Relaxed structures: Cmc21 BaZnF4(010) on F-43m GaAs(100)

4 cells of BaZnF4(010) on 6 of GaAs(100), with [001] along [001]; the film is strained by +0.6% and −2.0% in the plane and +0.8% along its normal. The learned potential PET-MAD placed the film on the substrate, for up to three pairs of terminations. DFT then relaxed up to 6 Å on each side of the interface, with the rest of the substrate held and the rest of the film rigid, and the same atoms of each slab alone.

The interface (48 As, 24 Ba, 96 F, 48 Ga and 24 Zn atoms), relaxed in r2SCAN+rVV10:
240
Lattice="3.9949 3.9949 0 -11.9848 11.9848 0 0 0 56" pbc="T T F"
Ga 0.001 -0.001 6.611
Ga -3.994 3.994 6.611
Ga -7.989 7.989 6.611
As -0.006 2.286 6.706
As -0.003 5.702 6.706
As -4.001 6.281 6.706
As -3.998 9.697 6.706
As -7.996 10.276 6.706
As -7.993 13.692 6.706
Ga 1.994 1.995 8.213
Ga -2.001 5.99 8.213
Ga 1.993 5.991 8.213
Ga -5.996 9.985 8.213
Ga -2.002 9.986 8.213
Ga -5.997 13.981 8.213
As -2 3.992 9.661
As 1.999 3.991 9.66
As -5.995 7.987 9.661
As -1.996 7.986 9.66
As -9.99 11.982 9.661
As -5.991 11.981 9.66
Ga 0 0 11.069
Ga -3.995 3.995 11.069
Ga 0 3.995 11.069
Ga -7.99 7.99 11.069
Ga -3.995 7.99 11.069
Ga -7.99 11.985 11.069
As 0 1.998 12.481
As -3.995 5.992 12.481
As 0 5.992 12.481
As -7.99 9.987 12.481
As -3.995 9.987 12.481
As -7.99 13.982 12.481
Ga -1.997 1.998 13.893
Ga 1.997 1.997 13.893
Ga -5.992 5.992 13.893
Ga -1.997 5.992 13.893
Ga -9.987 9.987 13.893
Ga -5.992 9.987 13.893
As -1.997 3.995 15.306
As 1.997 3.995 15.306
As -5.992 7.99 15.306
As -1.997 7.99 15.306
As -9.987 11.985 15.306
As -5.992 11.985 15.306
Ga 0 0 16.718
Ga -3.995 3.995 16.718
Ga 0 3.995 16.718
Ga -7.99 7.99 16.718
Ga -3.995 7.99 16.718
Ga -7.99 11.985 16.718
As 0 1.998 18.131
As -3.995 5.992 18.131
As 0 5.992 18.131
As -7.99 9.987 18.131
As -3.995 9.987 18.131
As -7.99 13.982 18.131
Ga -1.997 1.998 19.543
Ga 1.998 1.998 19.543
Ga -5.992 5.992 19.543
Ga -1.997 5.992 19.543
Ga -9.987 9.987 19.543
Ga -5.992 9.987 19.543
As -1.997 3.995 20.956
As 1.997 3.995 20.956
As -5.992 7.99 20.956
As -1.997 7.99 20.956
As -9.987 11.985 20.956
As -5.992 11.985 20.956
Ga -0.004 4.002 22.346
Ga 0.003 0.005 22.365
Ga -3.99 3.992 22.36
Ga -7.99 8.004 22.398
Ga -4.002 8.02 22.364
Ga -7.991 11.963 22.377
As -0.017 2.023 23.748
As -3.982 6.006 23.731
As 0.015 5.984 23.765
As -7.992 9.993 23.848
As -4.027 9.996 23.818
As -7.984 13.976 23.752
Ga 1.993 2.028 25.132
Ga -5.966 5.966 25.153
Ga -1.99 5.996 25.159
Ga 2.006 5.977 25.201
Ga -6.037 13.961 25.238
Ga -6.004 10.025 25.324
As -2.268 4.019 26.634
As -10.338 12.057 26.585
As 2.267 3.983 26.683
As -6.206 7.9 26.718
As -1.643 7.989 26.657
As -5.809 12.047 26.842
Ga -3.911 7.853 26.951
Ga -0.006 3.912 27.168
Ga -8.115 12.068 27.281
F -0.213 3.165 29.049
F -3.43 6.297 29.193
F -8.686 11.801 29.206
F -6.536 9.279 29.405
Ba 0.132 0.559 29.732
F -7.317 14.068 29.661
F 1.648 5.199 29.756
F -4.336 11.06 29.762
F -1.341 8.225 29.873
Ba -2.89 3.696 30.018
Ba -5.873 6.699 30.1
Ba -8.91 9.448 30.39
F 2.015 2.433 30.656
Zn 0.556 3.979 30.779
F -0.98 5.45 30.831
Zn -2.509 7.015 30.778
Zn -5.506 10.003 30.846
Zn -8.446 12.978 30.821
F -4.021 8.481 31.052
F -6.967 11.543 31.296
F -0.722 2.68 31.629
F -9.871 11.786 31.634
F -3.712 5.703 31.75
F -6.703 8.695 31.859
F 1.247 4.642 32.509
F -1.753 7.63 32.532
F -4.738 10.714 32.531
F -7.859 13.811 32.507
F -2.949 3.47 33.23
F -9.027 9.54 33.205
F -5.964 6.449 33.272
F 0.022 0.553 33.356
Zn -1.465 1.998 33.373
Zn -4.472 4.967 33.407
Zn -10.514 11.052 33.4
Zn -7.451 7.946 33.467
Ba -0.855 5.621 34.226
Ba -3.862 8.591 34.184
Ba -6.858 11.628 34.201
Ba 2.134 2.649 34.267
F -0.414 3.085 34.618
F -3.41 6.081 34.618
F -6.406 9.077 34.618
F -9.402 12.073 34.618
F 1.667 5.154 35.006
F -1.33 8.15 35.006
F -4.326 11.146 35.006
F -7.322 14.142 35.006
F 1.171 1.656 36.451
F -1.826 4.652 36.451
F -4.822 7.648 36.451
F -7.818 10.644 36.451
F 3.081 3.586 36.841
F 0.085 6.582 36.841
F -2.912 9.578 36.841
F -5.908 12.574 36.841
Ba -1.363 2.128 37.243
Ba -4.359 5.125 37.243
Ba -7.355 8.121 37.243
Ba -10.351 11.117 37.243
Zn 2.009 2.494 38.05
Zn -0.988 5.49 38.05
Zn -3.984 8.486 38.05
Zn -6.98 11.482 38.05
F 0.498 3.984 38.211
F -2.498 6.98 38.211
F -5.495 9.976 38.211
F -8.491 12.973 38.211
F 0.709 1.197 38.931
F -2.288 4.193 38.931
F -5.284 7.189 38.931
F -8.28 10.185 38.931
F 2.709 3.192 39.749
F -0.288 6.189 39.749
F -3.284 9.185 39.749
F -6.28 12.181 39.749
F -1.5 1.988 40.47
F -4.496 4.984 40.47
F -7.492 7.98 40.47
F -10.488 10.977 40.47
Zn 0.01 0.498 40.631
Zn -2.986 3.494 40.631
Zn -5.982 6.49 40.631
Zn -8.978 9.486 40.631
Ba 0.635 4.126 41.436
Ba -2.361 7.123 41.436
Ba -5.358 10.119 41.436
Ba -8.354 13.115 41.436
F 1.085 1.587 41.841
F -1.912 4.583 41.841
F -4.908 7.579 41.841
F -7.904 10.575 41.841
F 3.165 3.655 42.229
F 0.169 6.652 42.229
F -2.828 9.648 42.229
F -5.824 12.644 42.229
F -0.328 3.154 43.674
F -3.324 6.15 43.674
F -6.32 9.146 43.674
F -9.316 12.142 43.674
F 1.583 5.084 44.064
F -1.413 8.08 44.064
F -4.41 11.076 44.064
F -7.406 14.072 44.064
Ba 0.135 0.63 44.466
Ba -2.861 3.627 44.466
Ba -5.857 6.623 44.466
Ba -8.853 9.619 44.466
Zn 0.507 3.997 45.259
Zn -2.49 6.994 45.259
Zn -5.486 9.99 45.259
Zn -8.482 12.986 45.259
F 2.007 2.5 45.454
F -0.989 5.496 45.454
F -3.985 8.493 45.454
F -6.982 11.489 45.454
F -0.755 2.736 46.201
F -3.751 5.732 46.201
F -6.747 8.728 46.201
F -9.744 11.724 46.201
F 1.296 4.782 46.874
F -1.701 7.778 46.874
F -4.697 10.774 46.874
F -7.693 13.771 46.874
F 0.053 0.551 47.716
F -2.943 3.547 47.716
F -5.939 6.543 47.716
F -8.935 9.54 47.716
Zn -1.442 2.05 47.959
Zn -4.439 5.047 47.959
Zn -7.435 8.043 47.959
Zn -10.431 11.039 47.959
Ba 2.172 2.671 48.468
Ba -0.824 5.667 48.468
Ba -3.82 8.663 48.468
Ba -6.816 11.659 48.468
F -0.296 3.194 49.002
F -3.293 6.191 49.002
F -6.289 9.187 49.002
F -9.285 12.183 49.002
F 1.643 5.136 49.409
F -1.353 8.132 49.409
F -4.349 11.128 49.409
F -7.345 14.124 49.409

The strained slab of Cmc21 BaZnF4(010) alone (24 Ba, 96 F and 24 Zn atoms), relaxed in r2SCAN+rVV10:
144
Lattice="3.9949 3.9949 0 -11.9848 11.9848 0 0 0 33.6" pbc="T T F"
F -0.395 3.196 6.734
F -3.39 6.193 6.731
F -6.387 9.188 6.733
F -9.384 12.184 6.734
F 1.664 5.253 7.132
F -1.333 8.249 7.132
F -4.328 11.245 7.133
F -7.325 14.242 7.133
Ba 0.134 0.731 7.68
Ba -2.862 3.727 7.678
Ba -5.857 6.724 7.676
Ba -8.854 9.719 7.679
Zn 0.519 4.109 8.176
Zn -2.476 7.105 8.175
Zn -5.473 10.101 8.175
Zn -8.469 13.098 8.175
F 2.018 2.612 8.424
F -0.979 5.608 8.423
F -3.975 8.604 8.424
F -6.971 11.6 8.424
F -0.732 2.854 9.273
F -3.727 5.85 9.273
F -6.723 8.845 9.273
F -9.719 11.841 9.273
F 1.214 4.805 9.928
F -1.783 7.801 9.929
F -4.778 10.796 9.929
F -7.774 13.792 9.928
F -0.024 0.57 10.681
F -3.02 3.566 10.68
F -6.016 6.562 10.682
F -9.012 9.559 10.681
Zn -1.524 2.066 10.889
Zn -4.521 5.062 10.888
Zn -7.517 8.058 10.888
Zn -10.514 11.055 10.888
Ba 2.09 2.685 11.638
Ba -0.905 5.683 11.642
Ba -3.903 8.678 11.638
Ba -6.898 11.675 11.64
F -0.443 3.15 12.077
F -3.439 6.146 12.077
F -6.435 9.143 12.077
F -9.431 12.139 12.077
F 1.638 5.219 12.466
F -1.359 8.215 12.466
F -4.355 11.211 12.466
F -7.351 14.208 12.466
F 1.141 1.721 13.911
F -1.855 4.717 13.911
F -4.851 7.713 13.911
F -7.847 10.71 13.911
F 3.052 3.651 14.3
F 0.056 6.647 14.3
F -2.941 9.643 14.3
F -5.937 12.64 14.3
Ba -1.392 2.194 14.703
Ba -4.388 5.19 14.703
Ba -7.384 8.186 14.703
Ba -10.381 11.182 14.703
Zn 1.98 2.559 15.51
Zn -1.017 5.555 15.51
Zn -4.013 8.552 15.51
Zn -7.009 11.548 15.51
F 0.469 4.049 15.671
F -2.528 7.046 15.671
F -5.524 10.042 15.671
F -8.52 13.038 15.671
F 0.679 1.262 16.391
F -2.317 4.258 16.391
F -5.313 7.255 16.391
F -8.309 10.251 16.391
F 2.679 3.258 17.209
F -0.317 6.254 17.209
F -3.313 9.25 17.209
F -6.309 12.246 17.209
F -1.529 2.053 17.93
F -4.525 5.05 17.93
F -7.521 8.046 17.93
F -10.518 11.042 17.93
Zn -0.019 0.563 18.09
Zn -3.015 3.559 18.09
Zn -6.011 6.556 18.09
Zn -9.007 9.552 18.09
Ba 0.606 4.192 18.896
Ba -2.39 7.188 18.896
Ba -5.387 10.184 18.896
Ba -8.383 13.18 18.896
F 1.055 1.652 19.301
F -1.941 4.648 19.301
F -4.937 7.644 19.301
F -7.933 10.641 19.301
F 3.136 3.721 19.689
F 0.139 6.717 19.689
F -2.857 9.713 19.689
F -5.853 12.71 19.689
F -0.357 3.219 21.134
F -3.353 6.215 21.134
F -6.349 9.212 21.134
F -9.345 12.208 21.134
F 1.554 5.149 21.524
F -1.443 8.145 21.524
F -4.439 11.142 21.524
F -7.435 14.138 21.524
Ba 0.106 0.696 21.926
Ba -2.89 3.692 21.926
Ba -5.886 6.688 21.926
Ba -8.882 9.684 21.926
Zn 0.478 4.063 22.718
Zn -2.519 7.059 22.718
Zn -5.515 10.055 22.718
Zn -8.511 13.051 22.718
F 1.978 2.566 22.914
F -1.018 5.562 22.914
F -4.015 8.558 22.914
F -7.011 11.554 22.914
F -0.784 2.801 23.661
F -3.78 5.797 23.661
F -6.777 8.794 23.661
F -9.773 11.79 23.661
F 1.266 4.848 24.334
F -1.73 7.844 24.334
F -4.726 10.84 24.334
F -7.722 13.836 24.334
F 0.024 0.617 25.176
F -2.972 3.613 25.176
F -5.968 6.609 25.176
F -8.964 9.605 25.176
Zn -1.472 2.116 25.419
Zn -4.468 5.112 25.419
Zn -7.464 8.108 25.419
Zn -10.46 11.104 25.419
Ba 2.143 2.736 25.928
Ba -0.853 5.732 25.928
Ba -3.849 8.729 25.928
Ba -6.845 11.725 25.928
F -0.326 3.26 26.462
F -3.322 6.256 26.462
F -6.318 9.252 26.462
F -9.314 12.248 26.462
F 1.614 5.201 26.869
F -1.382 8.197 26.869
F -4.378 11.194 26.869
F -7.374 14.19 26.869

The interface (48 As, 24 Ba, 96 F, 48 Ga and 24 Zn atoms), relaxed in r2SCAN+rVV10:
240
Lattice="3.9949 3.9949 0 -11.9848 11.9848 0 0 0 60.48" pbc="T T F"
As 0.002 5.972 7.422
As -3.993 9.967 7.422
As -7.987 13.962 7.422
Ga -1.498 5.989 9.207
Ga 1.494 5.989 9.214
Ga -5.493 9.984 9.207
Ga -2.501 9.984 9.214
Ga -9.488 13.979 9.207
Ga -6.496 13.979 9.214
As -1.998 3.994 10.533
As 1.998 3.991 10.535
As -5.993 7.989 10.533
As -1.997 7.986 10.535
As -9.988 11.984 10.533
As -5.991 11.981 10.535
Ga 0 0.022 11.967
Ga -3.995 4.017 11.967
Ga -0.001 3.974 11.966
Ga -7.99 8.011 11.967
Ga -3.996 7.969 11.966
Ga -7.991 11.964 11.966
As 0 1.998 13.381
As -3.995 5.992 13.381
As 0 5.992 13.381
As -7.99 9.987 13.381
As -3.995 9.987 13.381
As -7.99 13.982 13.381
Ga -1.997 1.998 14.794
Ga 1.997 1.997 14.794
Ga -5.992 5.992 14.794
Ga -1.997 5.992 14.794
Ga -9.987 9.987 14.794
Ga -5.992 9.987 14.794
As -1.997 3.995 16.206
As 1.997 3.995 16.206
As -5.992 7.99 16.206
As -1.997 7.99 16.206
As -9.987 11.985 16.206
As -5.992 11.985 16.206
Ga 0 0 17.619
Ga -3.995 3.995 17.619
Ga 0 3.995 17.619
Ga -7.99 7.99 17.619
Ga -3.995 7.99 17.619
Ga -7.99 11.985 17.619
As 0 1.998 19.031
As -3.995 5.992 19.031
As 0 5.992 19.031
As -7.99 9.987 19.031
As -3.995 9.987 19.031
As -7.99 13.982 19.031
Ga -1.997 1.998 20.444
Ga 1.998 1.998 20.444
Ga -5.992 5.992 20.444
Ga -1.997 5.992 20.444
Ga -9.987 9.987 20.444
Ga -5.992 9.987 20.444
As -1.997 3.995 21.856
As 1.997 3.995 21.856
As -5.992 7.99 21.856
As -1.997 7.99 21.856
As -9.987 11.985 21.856
As -5.992 11.985 21.856
Ga 0 0 23.268
Ga -3.995 3.995 23.268
Ga 0 3.995 23.268
Ga -7.99 7.99 23.268
Ga -3.995 7.99 23.268
Ga -7.99 11.985 23.268
As -0.034 1.998 24.698
As -4.024 5.991 24.699
As 0.014 5.994 24.676
As -8.022 9.989 24.691
As -3.968 9.987 24.67
As -7.963 13.981 24.67
Ga -5.98 9.995 26.03
Ga -9.971 13.975 26.035
Ga -1.99 5.995 26.06
Ga 1.958 6.006 26.164
Ga -2.025 9.976 26.165
Ga -6.019 13.98 26.162
As 2.052 3.93 27.515
As -5.944 8.056 27.509
As -5.935 11.921 27.535
As -9.914 12.043 27.538
As -1.956 4.066 27.561
As -1.947 7.926 27.562
Ga 0.062 0.494 28.837
Ga 0.073 3.469 28.846
Ga -3.944 4.476 28.934
Ga -3.965 7.534 28.879
Ga -7.917 8.476 28.867
Ga -7.911 11.47 28.891
As -0.582 1.973 30.505
As -4.742 6.029 30.487
As -8.552 9.962 30.551
F -0.853 6.89 32.82
F -3.887 9.899 32.796
F -6.897 12.921 32.84
F 2.137 3.92 32.867
F -5.834 7.937 33.232
F -2.799 4.929 33.285
F -8.859 10.983 33.329
F 0.182 1.977 33.398
Ba -3.354 7.417 33.706
Ba -6.358 10.41 33.701
Ba -0.353 4.449 33.827
Ba -9.341 13.434 33.836
Zn 0.008 7.808 34.301
Zn -2.987 10.789 34.278
Zn -5.984 13.776 34.33
Zn 3.002 4.801 34.36
F -1.483 9.302 34.473
F -4.479 12.293 34.473
F 1.502 6.299 34.582
F -7.486 15.278 34.596
F -4.249 9.528 35.343
F 1.749 3.552 35.404
F -1.267 6.569 35.369
F -7.217 12.497 35.375
F -6.293 7.485 36.039
F -0.306 1.492 36.102
F -3.308 4.513 36.057
F -9.277 10.459 36.076
F -0.533 4.275 36.786
F -3.529 7.268 36.818
F -6.511 10.245 36.819
F -9.506 13.246 36.784
Zn 0.965 2.76 37.011
Zn -2.042 5.773 36.995
Zn -5.023 8.754 36.983
Zn -8.007 11.733 37
Ba 1.585 6.386 37.763
Ba -1.411 9.379 37.764
Ba -4.398 12.366 37.768
Ba -7.394 15.365 37.766
F 2.048 3.845 38.191
F -0.948 6.842 38.191
F -3.945 9.838 38.191
F -6.941 12.834 38.191
F 0.133 1.919 38.58
F -2.863 4.916 38.58
F -5.859 7.912 38.58
F -8.856 10.908 38.58
F 0.636 5.413 40.025
F -2.36 8.409 40.025
F -5.357 11.405 40.025
F -8.353 14.401 40.025
F -1.449 3.348 40.414
F -4.445 6.344 40.414
F -7.441 9.34 40.414
F -10.438 12.336 40.414
Ba 1.099 2.889 40.817
Ba -1.898 5.885 40.817
Ba -4.894 8.882 40.817
Ba -7.89 11.878 40.817
Zn 1.474 6.251 41.624
Zn -1.522 9.247 41.624
Zn -4.519 12.243 41.624
Zn -7.515 15.239 41.624
F 2.959 4.745 41.785
F -0.037 7.741 41.785
F -3.033 10.737 41.785
F -6.03 13.733 41.785
F 0.174 4.954 42.505
F -2.823 7.95 42.505
F -5.819 10.946 42.505
F -8.815 13.942 42.505
F -1.821 2.954 43.323
F -4.817 5.951 43.323
F -7.814 8.947 43.323
F -10.81 11.943 43.323
F 0.961 2.749 44.044
F -2.035 5.745 44.044
F -5.031 8.741 44.044
F -8.027 11.737 44.044
Zn -0.525 4.255 44.204
Zn -3.521 7.251 44.204
Zn -6.517 10.247 44.204
Zn -9.513 13.243 44.204
Ba 3.096 4.887 45.01
Ba 0.1 7.883 45.01
Ba -2.896 10.879 45.01
Ba -5.892 13.876 45.01
F 0.55 5.344 45.415
F -2.447 8.34 45.415
F -5.443 11.336 45.415
F -8.439 14.332 45.415
F -1.365 3.417 45.803
F -4.361 6.414 45.803
F -7.357 9.41 45.803
F -10.354 12.406 45.803
F 2.134 3.914 47.248
F -0.862 6.911 47.248
F -3.859 9.907 47.248
F -6.855 12.903 47.248
F 0.049 1.849 47.638
F -2.947 4.846 47.638
F -5.943 7.842 47.638
F -8.939 10.838 47.638
Ba -0.4 4.387 48.04
Ba -3.396 7.383 48.04
Ba -6.392 10.38 48.04
Ba -9.388 13.376 48.04
Zn 2.968 4.758 48.832
Zn -0.028 7.754 48.832
Zn -3.024 10.75 48.832
Zn -6.021 13.747 48.832
F 1.472 6.257 49.028
F -1.524 9.253 49.028
F -4.52 12.25 49.028
F -7.516 15.246 49.028
F 1.706 3.497 49.775
F -1.29 6.493 49.775
F -4.286 9.489 49.775
F -7.282 12.485 49.775
F -0.238 1.548 50.448
F -3.234 4.544 50.448
F -6.23 7.54 50.448
F -9.227 10.537 50.448
F -0.482 4.308 51.29
F -3.478 7.304 51.29
F -6.474 10.3 51.29
F -9.47 13.297 51.29
Zn 1.019 2.811 51.533
Zn -1.977 5.807 51.533
Zn -4.974 8.803 51.533
Zn -7.97 11.8 51.533
Ba -2.357 2.433 52.042
Ba -5.354 5.429 52.042
Ba -8.35 8.425 52.042
Ba -11.346 11.421 52.042
F 2.165 3.955 52.576
F -0.831 6.951 52.576
F -3.828 9.947 52.576
F -6.824 12.944 52.576
F 0.11 1.902 52.983
F -2.886 4.898 52.983
F -5.883 7.894 52.983
F -8.879 10.89 52.983
